Relaxed crystal structures

ZnSnAs2 (I-42d), relaxed in PBE:
{"group": "I-42d", "cell": {"a": 5.939, "c": 11.919}, "sites": [["Zn", "4a", 0, 0, 0], ["Sn", "4b", 0, 0, 0.5], ["As", "8d", 0.2262, 0.25, 0.125]]}

Ba2SbH (I-42d), relaxed in PBE:
{"group": "I-42d", "cell": {"a": 8.018, "c": 8.52}, "sites": [["H", "4a", 0, 0, 0], ["Sb", "4b", 0, 0, 0.5], ["Ba", "8d", 0.179, 0.25, 0.125]]}

Ba2SbH (R-3m), relaxed in PBE:
{"group": "R-3m", "cell": {"a": 5.014, "c": 19.375}, "sites": [["Sb", "3a", 0, 0, 0], ["H", "3b", 0, 0, 0.5], ["Ba", "6c", 0, 0, 0.2406]]}

Mg2BiI (I-42d), relaxed in PBE:
{"group": "I-42d", "cell": {"a": 6.683, "c": 13.863}, "sites": [["Bi", "4a", 0, 0, 0], ["I", "4b", 0, 0, 0.5], ["Mg", "8d", 0.2154, 0.25, 0.125]]}

BaSnSb2 (I-42d), relaxed in PBE:
{"group": "I-42d", "cell": {"a": 8.348, "c": 8.938}, "sites": [["Sn", "4a", 0, 0, 0], ["Ba", "4b", 0, 0, 0.5], ["Sb", "8d", 0.1847, 0.25, 0.125]]}

BaPdSe2 (I-42d), relaxed in PBE:
{"group": "I-42d", "cell": {"a": 7.851, "c": 6.842}, "sites": [["Pd", "4a", 0, 0, 0], ["Ba", "4b", 0, 0, 0.5], ["Se", "8d", 0.1655, 0.25, 0.125]]}

BaHfN2 (I-42d), relaxed in PBE:
{"group": "I-42d", "cell": {"a": 5.956, "c": 8.776}, "sites": [["Hf", "4a", 0, 0, 0], ["Ba", "4b", 0, 0, 0.5], ["N", "8d", 0.1548, 0.25, 0.125]]}
